Relaxed point defects in MgTiN2 (R-3m)

Each is one defect in a periodic cell, named by the atoms that it adds and removes. Nearby atoms may have rearranged, and its site needn't be the most stable one. Unless it was free, the lattice is the bulk crystal's, which may come from another functional.

N in place of one Mg atom (Mg19N41Ti20, charge +3), loosely relaxed in r2SCAN:
80
Lattice="-7.5259 -4.3451 4.9792 7.5259 -4.3451 4.9792 0 1.738 9.9585" pbc="T T T"
Ti -1.568 -0.8 2.492
Ti 1.565 -0.894 2.642
N -4.508 -2.586 3.618
N -1.484 -2.574 3.575
N 1.478 -2.588 3.617
N 4.527 -2.59 3.641
N 0.002 0.002 3.622
Mg -4.4 -4.318 4.963
Mg -1.527 -4.336 4.984
Mg 1.52 -4.338 4.991
Mg 3.029 -1.754 4.98
Mg -3.023 -1.72 4.981
Mg -0.024 -1.721 4.962
N -6.264 -3.726 5.998
N 3.003 -3.456 6.321
N -3.025 -3.432 6.319
N -0.022 -3.446 6.297
N -1.504 -0.839 6.313
N 5.937 -3.422 6.405
N 1.502 -0.826 6.369
Ti -2.996 -5.288 7.448
Ti -1.451 -2.647 7.431
Ti -0.118 -0.022 7.446
Ti -0.027 -5.175 7.48
Ti 2.941 -5.198 7.483
Ti 4.474 -2.672 7.482
Ti 1.506 -2.532 7.457
Ti -4.346 -2.552 7.574
N -0.01 -6.878 8.528
N -4.552 -4.331 8.603
N -1.49 -4.328 8.601
N 1.514 -4.348 8.606
N 4.516 -4.331 8.618
N -3.033 -1.76 8.636
N -0.012 -1.722 8.6
N 2.992 -1.704 8.608
Mg 1.463 -6.138 9.918
Mg 1.537 -0.961 9.948
Mg -1.484 -0.821 9.911
Mg -1.476 -6.126 9.951
Mg -6.033 -3.452 9.987
Mg -2.972 -3.466 9.953
Mg 0.004 -3.482 9.957
Mg 2.979 -3.491 9.954
Mg 6.023 -3.448 9.975
N 0.086 0.356 10.972
N -0.023 -5.259 11.296
N 2.954 -5.273 11.291
N -3.02 -5.173 11.285
N -4.542 -2.615 11.344
N -1.461 -2.584 11.298
N 1.476 -2.589 11.302
N 4.47 -2.621 11.277
Ti 1.543 -4.476 12.416
Ti -4.375 -4.383 12.35
Ti -1.502 -4.353 12.45
Ti 4.511 -4.251 12.416
Ti 2.989 -1.781 12.415
Ti -3.01 -1.68 12.419
Ti -0.129 -6.952 12.471
Ti -0.013 -1.921 12.531
N 5.932 -3.503 13.505
N -1.49 -6.067 13.605
N 1.504 -6.101 13.554
N -3.022 -3.497 13.576
N -0.026 -3.463 13.611
N 2.99 -3.474 13.575
N -6.286 -3.315 14.013
Mg -3.02 -5.223 14.94
Mg 3.016 -5.192 14.946
Mg 4.557 -2.605 14.932
Mg -0.009 -5.205 14.951
N -6.75 -3.044 15.255
N 0.021 -6.94 16.322
N -4.523 -4.332 16.301
N -1.531 -4.33 16.268
N 1.517 -4.339 16.273
N 4.558 -4.341 16.26
Ti 1.472 -5.994 17.407
Ti -1.452 -6.07 17.497

N in place of one Mg atom (Mg19N41Ti20, charge -1, atomic moments summing to 1.5 μB), loosely relaxed in r2SCAN:
80
Lattice="-7.5259 -4.3451 4.9792 7.5259 -4.3451 4.9792 0 1.738 9.9585" pbc="T T T"
Ti -1.475 -0.888 2.434
Ti 1.499 -0.985 2.492
N -4.534 -2.636 3.64
N -1.537 -2.619 3.645
N 1.5 -2.608 3.639
N 4.531 -2.619 3.636
N -0.004 0.001 3.594
Mg 3.02 -1.759 4.961
Mg -3.028 -1.741 4.958
Mg -0.027 -1.724 4.975
N -6.618 -4.098 5.648
N -2.996 -3.484 6.311
N 3.02 -3.495 6.31
N -0.017 -3.443 6.299
N -5.903 -3.337 6.346
N -1.531 -0.854 6.288
N 1.516 -0.907 6.279
N 5.942 -3.433 6.406
Ti 0.011 -5.238 7.424
Ti -1.526 -2.645 7.44
Ti -3.037 -5.195 7.473
Ti 2.976 -5.184 7.455
Ti 4.447 -2.661 7.467
Ti 1.437 -2.555 7.46
Ti -4.487 -2.534 7.531
Ti -0.041 0.069 7.507
N -0.02 -6.876 8.534
N -4.514 -4.366 8.614
N -1.528 -4.32 8.599
N 1.494 -4.345 8.598
N 4.46 -4.343 8.622
N -3.017 -1.73 8.615
N 0.004 -1.737 8.614
N 2.981 -1.723 8.609
Mg 1.481 -6.032 9.897
Mg -6.03 -3.484 9.937
Mg -0.017 -3.479 9.947
Mg 2.974 -3.472 9.944
Mg -1.49 -0.848 9.943
Mg 1.464 -0.814 9.949
Mg -1.49 -6.115 9.964
Mg -3.02 -3.478 9.952
Mg 5.992 -3.482 9.963
N -3.012 -5.208 11.281
N -0.002 -5.248 11.287
N 2.993 -5.233 11.294
N -4.519 -2.585 11.269
N -1.526 -2.639 11.291
N 1.495 -2.631 11.299
N 4.469 -2.605 11.274
N -0.068 -0.149 11.385
Ti -4.536 -4.386 12.392
Ti 1.465 -4.371 12.448
Ti -1.564 -4.299 12.429
Ti 4.542 -4.347 12.405
Ti 3.034 -1.826 12.424
Ti -3.032 -1.708 12.424
Ti -0.166 -6.916 12.502
Ti -0.003 -1.755 12.466
N -5.969 -3.517 13.457
N 5.984 -3.516 13.524
N -1.501 -6.094 13.623
N 1.513 -6.067 13.616
N -2.993 -3.498 13.579
N -0.008 -3.503 13.6
N 3.01 -3.453 13.585
Mg -3.019 -5.223 14.938
Mg 0 -5.214 14.948
Mg 3.001 -5.188 14.943
Mg -4.465 -2.653 14.865
Mg -1.507 -2.616 14.923
Mg 1.512 -2.6 14.928
Mg 4.586 -2.616 14.925
N -0.006 -6.959 16.278
N -1.517 -4.35 16.26
N 4.522 -4.355 16.261
N -4.548 -4.316 16.255
N 1.499 -4.306 16.255
Ti 1.513 -6.147 17.452
Ti -1.463 -6.035 17.487

N in place of one Mg atom (Mg19N41Ti20, charge -3), loosely relaxed in r2SCAN:
80
Lattice="-7.5259 -4.3451 4.9792 7.5259 -4.3451 4.9792 0 1.738 9.9585" pbc="T T T"
Ti 1.483 -0.868 2.427
Ti -1.515 -0.837 2.424
N 1.488 -2.614 3.648
N 4.499 -2.6 3.644
N -0.017 0.018 3.636
N -4.562 -2.643 3.672
N -1.511 -2.63 3.664
Mg -4.502 -4.318 5.02
Mg -1.514 -4.345 4.991
Mg 1.485 -4.343 4.986
Mg 4.525 -4.334 4.989
Mg -3.023 -1.752 4.974
Mg 2.993 -1.751 4.957
Mg -0.019 -1.698 4.992
N -2.999 -3.471 6.328
N 2.992 -3.486 6.323
N -0.015 -3.415 6.312
N 1.523 -0.893 6.276
N -1.532 -0.843 6.302
N 5.981 -3.466 6.386
N -5.985 -3.443 6.412
Ti 0.022 -5.259 7.426
Ti 1.49 -2.589 7.442
Ti -3.033 -5.197 7.48
Ti 3.015 -5.185 7.499
Ti -4.543 -2.584 7.511
Ti -1.504 -2.648 7.482
Ti 4.507 -2.548 7.479
Ti 0.004 0.08 7.564
N -0.111 -6.763 8.565
N -4.512 -4.359 8.626
N 4.488 -4.381 8.636
N -1.548 -4.292 8.62
N 1.508 -4.333 8.613
N 3.024 -1.77 8.621
N -3.011 -1.72 8.622
N 0.009 -1.697 8.652
Mg -1.507 -6.1 9.968
Mg 1.441 -6.132 9.958
Mg -6.023 -3.477 9.964
Mg -3.005 -3.473 9.96
Mg -0.004 -3.472 9.964
Mg 3.006 -3.491 9.952
Mg 6.008 -3.466 9.957
Mg 1.501 -0.911 10.001
Mg -1.494 -0.805 9.964
N -2.996 -5.254 11.272
N -0.019 -5.216 11.293
N 2.951 -5.242 11.293
N -4.473 -2.599 11.258
N -1.513 -2.61 11.306
N 1.519 -2.628 11.3
N 4.483 -2.582 11.278
N -0.013 -0.078 11.392
Ti -0.005 -7.029 12.378
Ti -4.503 -4.366 12.378
Ti 1.531 -4.364 12.444
Ti 4.586 -4.386 12.407
Ti -3.018 -1.798 12.433
Ti 2.986 -1.817 12.448
Ti -1.444 -4.349 12.487
Ti -0.036 -1.693 12.513
N -5.774 -3.622 13.526
N 5.8 -3.477 13.543
N -1.522 -6.078 13.615
N 1.521 -6.075 13.623
N -2.978 -3.463 13.586
N -0.023 -3.511 13.623
N 2.939 -3.444 13.602
N -6.852 -2.994 14.018
Mg -3.02 -5.203 14.946
Mg -0.004 -5.241 14.949
Mg 3.006 -5.198 14.959
N 0.01 -6.964 16.292
N -4.548 -4.309 16.253
N -1.533 -4.331 16.262
N 1.487 -4.335 16.277
N 4.51 -4.322 16.28
Ti -1.532 -6.075 17.511
Ti 1.463 -6.111 17.515

N in place of one Mg atom (Mg19N41Ti20, charge +2, atomic moments summing to 0.7 μB), loosely relaxed in r2SCAN:
80
Lattice="-7.5259 -4.3451 4.9792 7.5259 -4.3451 4.9792 0 1.738 9.9585" pbc="T T T"
Ti -1.543 -0.816 2.465
Ti 1.558 -0.897 2.597
N -4.503 -2.595 3.622
N -1.478 -2.576 3.578
N 1.484 -2.588 3.623
N 4.531 -2.591 3.645
N 0.009 0.003 3.626
Mg -4.423 -4.325 4.971
Mg -1.524 -4.34 4.983
Mg 1.518 -4.332 4.989
Mg 3.027 -1.754 4.978
Mg -3.016 -1.722 4.977
Mg -0.018 -1.717 4.964
N -6.255 -3.701 6.034
N 3.002 -3.464 6.322
N -3.015 -3.445 6.317
N -0.025 -3.441 6.299
N -1.502 -0.831 6.314
N 5.93 -3.423 6.396
N 1.514 -0.83 6.365
Ti -1.451 -2.657 7.438
Ti -3.013 -5.271 7.455
Ti -0.021 -5.197 7.469
Ti 2.936 -5.191 7.477
Ti 4.491 -2.679 7.493
Ti 1.503 -2.517 7.458
Ti -0.115 0.007 7.474
Ti -4.359 -2.554 7.56
N -0.034 -6.871 8.531
N 1.515 -4.358 8.605
N -4.538 -4.34 8.607
N -1.496 -4.32 8.606
N 4.52 -4.333 8.614
N -3.041 -1.757 8.631
N -0.007 -1.729 8.603
N 2.984 -1.701 8.609
Mg 1.461 -6.148 9.923
Mg 2.98 -3.494 9.945
Mg -1.48 -0.819 9.921
Mg -1.478 -6.119 9.959
Mg -6.026 -3.457 9.985
Mg -2.975 -3.46 9.958
Mg 0.006 -3.483 9.954
Mg 6.025 -3.452 9.97
Mg 1.531 -0.93 9.955
N 0.085 0.329 11.002
N 2.96 -5.277 11.285
N -3.019 -5.169 11.292
N -0.01 -5.247 11.298
N -4.545 -2.607 11.348
N -1.456 -2.584 11.299
N 1.489 -2.595 11.295
N 4.462 -2.622 11.274
Ti -0.096 -6.976 12.443
Ti 1.533 -4.464 12.409
Ti -4.385 -4.388 12.368
Ti 4.519 -4.269 12.404
Ti 2.99 -1.791 12.418
Ti -3.013 -1.677 12.425
Ti -1.508 -4.361 12.453
Ti -0.003 -1.898 12.522
N 5.928 -3.508 13.504
N -1.488 -6.076 13.599
N 1.506 -6.103 13.553
N -3.011 -3.492 13.581
N -0.017 -3.46 13.601
N 2.992 -3.467 13.574
N -6.294 -3.294 13.994
Mg -3.017 -5.223 14.938
Mg -0.006 -5.211 14.948
Mg 3.009 -5.188 14.946
Mg 4.557 -2.607 14.931
N -6.818 -3 15.238
N 0.021 -6.945 16.315
N -4.513 -4.33 16.294
N -1.527 -4.34 16.268
N 1.509 -4.334 16.279
N 4.55 -4.348 16.259
Ti 1.471 -6.042 17.441
Ti -1.468 -6.053 17.509

N in place of one Mg atom (Mg19N41Ti20, charge -2, atomic moments summing to 0.7 μB), loosely relaxed in r2SCAN:
80
Lattice="-7.5259 -4.3451 4.9792 7.5259 -4.3451 4.9792 0 1.738 9.9585" pbc="T T T"
Ti 1.486 -0.878 2.438
Ti -1.508 -0.847 2.417
N 4.512 -2.603 3.647
N -0.016 0.017 3.635
N -4.556 -2.646 3.662
N -1.512 -2.631 3.663
N 1.489 -2.615 3.651
Mg -1.508 -4.356 4.991
Mg -4.478 -4.303 5.046
Mg 1.501 -4.339 4.981
Mg 4.562 -4.339 4.978
Mg 2.995 -1.761 4.964
Mg -3.017 -1.747 4.971
Mg -0.013 -1.716 4.975
N -2.986 -3.474 6.33
N 3.006 -3.488 6.323
N -0.019 -3.423 6.312
N 1.513 -0.883 6.298
N -1.515 -0.827 6.301
N 5.985 -3.466 6.385
N -5.983 -3.441 6.416
Ti 0.043 -5.243 7.423
Ti -3.058 -5.2 7.497
Ti 3.013 -5.176 7.486
Ti -1.523 -2.685 7.485
Ti -4.554 -2.561 7.511
Ti 1.488 -2.573 7.456
Ti 4.504 -2.574 7.489
Ti -0.13 0.014 7.462
N -0.115 -6.763 8.553
N -4.507 -4.373 8.632
N 4.488 -4.375 8.632
N -1.544 -4.286 8.627
N 1.505 -4.339 8.611
N 3.014 -1.768 8.619
N -3.022 -1.716 8.625
N 0.009 -1.695 8.638
Mg 5.992 -3.458 9.946
Mg -1.506 -6.095 9.97
Mg 1.447 -6.134 9.956
Mg -6.021 -3.479 9.965
Mg -3.011 -3.466 9.963
Mg -0.008 -3.469 9.962
Mg 2.997 -3.499 9.953
Mg 1.496 -0.914 10.003
Mg -1.487 -0.827 9.964
N -3 -5.237 11.285
N -0.012 -5.207 11.293
N 2.974 -5.247 11.296
N -4.478 -2.598 11.264
N -1.518 -2.609 11.311
N 1.513 -2.631 11.302
N 4.465 -2.588 11.282
N -0.009 -0.083 11.39
Ti -0.005 -7.039 12.388
Ti -4.488 -4.36 12.387
Ti 1.468 -4.357 12.438
Ti 4.518 -4.367 12.446
Ti -3.023 -1.772 12.433
Ti 2.998 -1.818 12.439
Ti -1.479 -4.357 12.474
Ti -0.037 -1.699 12.507
N 5.891 -3.518 13.517
N -1.528 -6.079 13.611
N 1.52 -6.076 13.62
N -5.822 -3.614 13.554
N -3.003 -3.472 13.592
N -0.011 -3.519 13.616
N 2.981 -3.452 13.594
N -6.764 -2.9 14.109
Mg -3.026 -5.207 14.945
Mg -0.002 -5.242 14.939
Mg 3.003 -5.198 14.96
N 0.005 -6.964 16.306
N -1.524 -4.353 16.257
N -4.541 -4.307 16.259
N 1.495 -4.329 16.27
N 4.518 -4.327 16.276
Ti 1.474 -6.106 17.498
Ti -1.513 -6.015 17.478

N in place of one Ti atom (Mg20N41Ti19, charge +1), loosely relaxed in r2SCAN:
80
Lattice="-7.5259 -4.3451 4.9792 7.5259 -4.3451 4.9792 0 1.738 9.9585" pbc="T T T"
Ti -1.507 -0.818 2.489
Ti 1.532 -0.806 2.5
N -4.484 -2.566 3.646
N -1.508 -2.617 3.619
N 1.514 -2.617 3.631
N 4.487 -2.563 3.645
N -0.005 0.005 3.625
Mg -0.003 -1.819 4.859
Mg -3.045 -1.742 4.945
Mg -4.48 -4.291 5.014
Mg 4.474 -4.291 5.015
Mg 3.047 -1.746 4.953
N -6.025 -3.476 6.336
N -0.005 -3.506 6.324
N 6.019 -3.475 6.335
N -2.988 -3.414 6.309
N 2.978 -3.421 6.314
N -1.172 -0.863 6.447
N 1.161 -0.859 6.452
N -0.007 -0.939 7.114
Ti -0.002 -5.281 7.398
Ti -3.014 -5.339 7.488
Ti 3.026 -5.329 7.49
Ti -1.612 -2.784 7.482
Ti 1.604 -2.776 7.489
Ti 4.515 -2.551 7.508
Ti -4.511 -2.534 7.493
N -0.007 -1.498 8.349
N 0.001 -6.971 8.611
N 4.554 -4.353 8.646
N -1.499 -4.321 8.645
N 1.489 -4.322 8.645
N -3.019 -1.758 8.628
N 3.007 -1.757 8.626
N -4.567 -4.356 8.651
Mg -1.501 -6.105 9.947
Mg 1.501 -6.104 9.947
Mg -1.535 -0.806 9.906
Mg 1.519 -0.805 9.915
Mg -0.003 1.686 9.897
Mg -0.003 -3.563 10
Mg -3.055 -3.493 9.984
Mg 3.044 -3.492 9.99
Mg 6.082 -3.451 9.987
Mg -6.09 -3.45 9.985
N -3.024 -5.219 11.304
N -0.001 -5.225 11.292
N 3.023 -5.223 11.305
N -4.547 -2.659 11.311
N 4.543 -2.662 11.312
N -1.503 -2.583 11.258
N 1.495 -2.575 11.258
N -0.017 -0.003 11.257
Ti -0.006 -6.964 12.406
Ti -1.519 -4.367 12.434
Ti 1.476 -4.366 12.448
Ti -2.99 -1.713 12.439
Ti -0.016 -1.72 12.356
Ti 2.949 -1.724 12.453
Ti -4.531 -4.236 12.601
Ti 4.503 -4.239 12.593
N -1.519 -6.061 13.584
N 1.503 -6.058 13.583
N -2.994 -3.46 13.597
N -0.003 -3.479 13.561
N 2.985 -3.455 13.601
N -5.873 -3.4 13.671
N 5.86 -3.396 13.665
Mg -0.01 -5.174 14.913
Mg -1.494 -2.608 14.916
Mg 1.483 -2.61 14.924
Mg -2.995 -5.23 14.968
Mg 2.978 -5.23 14.965
N -0.003 -6.801 16.226
N -4.49 -4.334 16.294
N -1.526 -4.31 16.275
N 1.51 -4.312 16.28
N 4.474 -4.341 16.29
Ti -1.447 -6.2 17.42
Ti 1.422 -6.192 17.411

N in place of one Ti atom (Mg20N41Ti19, charge -1), loosely relaxed in r2SCAN:
80
Lattice="-7.5259 -4.3451 4.9792 7.5259 -4.3451 4.9792 0 1.738 9.9585" pbc="T T T"
Ti -1.516 -0.974 2.492
Ti 1.47 -0.816 2.494
N -4.542 -2.666 3.63
N -1.521 -2.589 3.631
N 1.504 -2.628 3.622
N 4.482 -2.584 3.622
N 0.018 -0.028 3.654
Mg 3.031 -1.772 4.929
Mg -4.474 -4.348 5.009
Mg -1.542 -4.303 4.97
Mg 1.494 -4.327 4.963
Mg 4.464 -4.348 4.986
Mg -3.064 -1.741 4.965
Mg 0.005 -1.7 5.024
Mg 7.387 -4.292 5.052
N -6.03 -3.52 6.288
N -3.046 -3.464 6.308
N -0.006 -3.465 6.305
N 3.034 -3.517 6.317
N 5.987 -3.451 6.336
N 1.645 -0.953 6.259
N -1.617 -0.932 6.27
Ti -2.976 -5.252 7.446
Ti -1.482 -2.451 7.416
Ti -0.077 -5.103 7.465
Ti 2.964 -5.118 7.467
Ti -4.476 -2.661 7.466
Ti 4.585 -2.688 7.482
Ti 1.454 -2.501 7.478
N 0.589 0.272 7.993
N 0.018 -7.008 8.606
N -1.498 -4.41 8.62
N 1.515 -4.383 8.618
N -4.536 -4.323 8.598
N 4.492 -4.338 8.611
N -2.985 -1.752 8.604
N 2.99 -1.699 8.606
N 0.031 -1.857 8.678
Mg -1.508 -6.101 9.945
Mg 1.496 -6.127 9.934
Mg -2.983 -3.468 9.911
Mg -1.477 -0.869 9.911
Mg -6.053 -3.486 10.004
Mg 0.014 -3.537 9.968
Mg 3.013 -3.479 9.959
Mg 6.074 -3.505 10.013
Mg 1.49 -1.003 10.035
N -0.011 -5.251 11.299
N -2.987 -5.219 11.253
N 2.967 -5.211 11.276
N -4.551 -2.62 11.297
N -1.482 -2.649 11.287
N 1.502 -2.627 11.315
N 4.538 -2.621 11.279
N -0.023 0.009 11.267
Ti -4.382 -4.49 12.273
Ti 1.627 -4.387 12.424
Ti -1.464 -4.272 12.434
Ti 4.62 -4.291 12.433
Ti -3.138 -1.735 12.447
Ti -0.008 -6.889 12.478
Ti 0 -1.781 12.461
Ti 2.997 -1.701 12.452
N -1.494 -6.109 13.594
N 1.497 -6.069 13.581
N -3.041 -3.497 13.573
N 2.986 -3.493 13.595
N -0.056 -3.436 13.6
N 5.893 -3.38 13.649
N -6.133 -3.549 13.662
Mg -3.014 -5.221 14.912
Mg 3.038 -5.215 14.896
Mg -0.034 -5.142 14.889
N -0.001 -6.771 16.201
N -4.529 -4.379 16.245
N 1.507 -4.304 16.227
N 4.524 -4.38 16.28
N -1.531 -4.273 16.26
Ti 1.407 -5.904 17.24
Ti -1.466 -6.167 17.423

Mg in place of one N atom (Mg21N39Ti20, charge +3), loosely relaxed in r2SCAN:
80
Lattice="-7.5259 -4.3451 4.9792 7.5259 -4.3451 4.9792 0 1.738 9.9585" pbc="T T T"
Ti -1.6 -0.934 2.417
Ti 1.574 -0.922 2.407
N -4.521 -2.629 3.636
N -1.507 -2.605 3.625
N 1.505 -2.617 3.625
N 4.524 -2.624 3.636
Mg 0.005 -2.246 4.953
Mg -2.989 -1.727 4.957
Mg 2.985 -1.737 4.956
Mg -0.006 -0.015 4.974
N 1.478 -0.861 6.237
N -1.487 -0.842 6.244
N -6.036 -3.479 6.343
N -3.002 -3.492 6.314
N 3.005 -3.497 6.314
N 6.033 -3.474 6.341
N -0.005 -3.563 6.362
Ti -4.521 -2.592 7.397
Ti 4.522 -2.603 7.396
Ti -0.011 -5.257 7.458
Ti -3.01 -5.161 7.494
Ti 2.967 -5.154 7.489
Ti -1.5 -2.614 7.47
Ti 1.483 -2.587 7.468
Ti -0.001 0.07 7.581
N -0.004 -6.967 8.601
N 1.514 -4.353 8.609
N -4.487 -4.34 8.602
N -1.506 -4.346 8.611
N 4.497 -4.339 8.6
N 0.005 -1.758 8.602
N -2.985 -1.719 8.586
N 2.988 -1.714 8.588
Mg -1.515 -6.081 9.943
Mg 1.513 -6.088 9.94
Mg 0.004 -3.496 9.95
Mg -5.592 -3.229 9.941
Mg 5.589 -3.225 9.946
Mg 1.498 -0.878 9.946
Mg -0.005 -8.675 9.984
Mg -2.919 -3.473 9.964
Mg 2.921 -3.472 9.963
Mg -1.494 -0.885 9.95
N -3.027 -5.212 11.291
N 0.002 -5.241 11.293
N 3.017 -5.219 11.29
N -1.481 -2.625 11.295
N 1.489 -2.616 11.293
N 4.427 -2.552 11.333
N -4.425 -2.543 11.327
N 0.003 0.019 11.32
Ti -0.012 -6.852 12.373
Ti -4.507 -4.391 12.433
Ti 4.529 -4.384 12.436
Ti 0.002 -1.757 12.387
Ti -1.507 -4.309 12.469
Ti 1.522 -4.326 12.466
Ti -3.03 -1.75 12.481
Ti 3.008 -1.766 12.478
N -1.518 -6.078 13.579
N 1.524 -6.073 13.575
N -6.032 -3.477 13.587
N -3.009 -3.482 13.592
N -0.003 -3.486 13.593
N 3.008 -3.483 13.592
N 6.027 -3.487 13.59
Mg 0.003 -5.268 14.934
Mg -3.07 -5.144 14.944
Mg 3.073 -5.149 14.945
Mg -1.542 -2.689 14.948
Mg 1.539 -2.693 14.944
Mg -4.527 -2.598 14.921
Mg 4.523 -2.604 14.921
N 0.009 -7.031 16.191
N -1.506 -4.375 16.285
N 1.515 -4.367 16.287
N -4.548 -4.319 16.279
N 4.557 -4.331 16.268
Ti 1.532 -6.053 17.44
Ti -1.548 -6.034 17.443

Mg in place of one N atom (Mg21N39Ti20, charge +5), loosely relaxed in r2SCAN:
80
Lattice="-7.5259 -4.3451 4.9792 7.5259 -4.3451 4.9792 0 1.738 9.9585" pbc="T T T"
Ti -1.657 -0.964 2.354
Ti 1.663 -0.963 2.35
N -4.523 -2.625 3.632
N -1.493 -2.554 3.623
N 1.508 -2.569 3.607
N 4.526 -2.629 3.635
Mg 0.022 -2.302 4.945
Mg 2.987 -1.728 4.95
Mg -2.987 -1.726 4.953
Mg -0.033 -0.051 5.171
N 1.481 -0.854 6.228
N -2.997 -3.493 6.319
N 3.003 -3.496 6.318
N 6.047 -3.476 6.349
N -1.503 -0.858 6.268
N 0.003 -3.569 6.374
N -6.047 -3.48 6.351
Ti -4.539 -2.604 7.394
Ti 4.529 -2.605 7.376
Ti 0.006 -5.266 7.455
Ti -2.955 -5.165 7.501
Ti 2.954 -5.163 7.487
Ti -1.511 -2.619 7.464
Ti 1.49 -2.617 7.464
Ti -0.006 0.04 7.679
N 0 -6.972 8.59
N -4.536 -4.346 8.59
N -1.522 -4.348 8.613
N 1.519 -4.349 8.609
N 4.538 -4.346 8.596
N 0.005 -1.752 8.611
N -2.996 -1.722 8.59
N 2.995 -1.713 8.582
Mg -1.523 -6.08 9.931
Mg 1.525 -6.08 9.933
Mg -0.002 -3.489 9.937
Mg 5.569 -3.184 9.94
Mg -1.509 -0.897 9.948
Mg 1.51 -0.895 9.947
Mg -0.002 -8.666 10
Mg -2.929 -3.47 9.966
Mg 2.924 -3.473 9.965
Mg -5.592 -3.216 9.965
N -3.027 -5.209 11.293
N 0.001 -5.218 11.259
N 3.021 -5.215 11.294
N -1.483 -2.62 11.304
N 1.486 -2.625 11.305
N -4.423 -2.532 11.336
N 4.419 -2.535 11.335
N -0.001 0.033 11.328
Ti -0.005 -6.752 12.31
Ti -4.509 -4.413 12.43
Ti 4.517 -4.411 12.427
Ti 0 -1.737 12.371
Ti -1.52 -4.28 12.47
Ti 1.525 -4.285 12.469
Ti -3.051 -1.773 12.483
Ti 3.042 -1.778 12.495
N -1.49 -6.09 13.558
N 1.49 -6.101 13.566
N -6.03 -3.475 13.593
N -3.002 -3.476 13.588
N -0.002 -3.469 13.591
N 2.996 -3.48 13.594
N 6.026 -3.482 13.598
Mg 0.004 -5.265 14.922
Mg 3.057 -5.155 14.933
Mg -3.058 -5.141 14.934
Mg -4.517 -2.591 14.917
Mg 4.519 -2.6 14.912
Mg -1.539 -2.688 14.953
Mg 1.543 -2.702 14.952
N -0.002 -7.03 16.176
N -4.533 -4.331 16.247
N -1.517 -4.365 16.29
N 1.512 -4.363 16.295
N 4.535 -4.335 16.253
Ti -1.534 -6.057 17.442
Ti 1.532 -6.066 17.46

Mg in place of one N atom (Mg21N39Ti20, charge +4, atomic moments summing to 0.5 μB), loosely relaxed in r2SCAN:
80
Lattice="-7.5259 -4.3451 4.9792 7.5259 -4.3451 4.9792 0 1.738 9.9585" pbc="T T T"
Ti -1.633 -0.953 2.379
Ti 1.63 -0.948 2.376
N -4.522 -2.627 3.634
N -1.502 -2.582 3.622
N 1.505 -2.591 3.617
N 4.526 -2.625 3.636
Mg 0.008 -2.271 4.953
Mg -2.99 -1.726 4.954
Mg 2.987 -1.733 4.953
Mg -0.012 -0.027 5.085
N 1.479 -0.86 6.23
N -1.492 -0.848 6.245
N -6.04 -3.479 6.347
N -2.999 -3.492 6.317
N 3.003 -3.497 6.315
N 6.039 -3.475 6.345
N -0.002 -3.568 6.366
Ti -4.533 -2.599 7.391
Ti 4.528 -2.609 7.388
Ti 0.001 -5.257 7.455
Ti -2.975 -5.162 7.501
Ti 2.956 -5.158 7.49
Ti -1.506 -2.615 7.468
Ti 1.489 -2.599 7.466
Ti -0.003 0.054 7.634
N -0.002 -6.97 8.595
N 1.513 -4.351 8.61
N -4.513 -4.345 8.594
N -1.515 -4.344 8.611
N 4.516 -4.343 8.595
N 0.005 -1.751 8.606
N -2.99 -1.72 8.587
N 2.989 -1.714 8.585
Mg -1.52 -6.08 9.937
Mg 1.519 -6.084 9.936
Mg 0.001 -3.49 9.944
Mg 5.578 -3.208 9.946
Mg 1.503 -0.887 9.949
Mg -0.003 -8.67 9.995
Mg -2.924 -3.471 9.965
Mg 2.923 -3.473 9.963
Mg -5.587 -3.22 9.951
Mg -1.502 -0.892 9.951
N -3.027 -5.21 11.292
N 0 -5.228 11.274
N 3.019 -5.215 11.292
N -1.482 -2.624 11.299
N 1.489 -2.623 11.301
N -4.422 -2.538 11.331
N 4.421 -2.544 11.334
N -0.001 0.025 11.326
Ti -0.006 -6.79 12.336
Ti -4.505 -4.404 12.433
Ti 4.527 -4.398 12.43
Ti -0.001 -1.747 12.381
Ti -1.516 -4.293 12.47
Ti 1.526 -4.305 12.468
Ti -3.044 -1.763 12.488
Ti 3.027 -1.775 12.487
N -1.501 -6.089 13.569
N 1.504 -6.088 13.57
N -6.032 -3.476 13.591
N -3.007 -3.482 13.59
N -0.004 -3.478 13.591
N 3.002 -3.482 13.592
N 6.026 -3.486 13.593
Mg 0.002 -5.264 14.927
Mg 3.064 -5.151 14.939
Mg -3.064 -5.146 14.94
Mg -1.541 -2.689 14.95
Mg 1.539 -2.695 14.947
Mg -4.523 -2.595 14.919
Mg 4.521 -2.601 14.917
N 0.005 -7.027 16.185
N -1.515 -4.371 16.288
N 1.512 -4.364 16.29
N -4.541 -4.327 16.261
N 4.544 -4.334 16.261
Ti 1.528 -6.063 17.448
Ti -1.539 -6.044 17.445
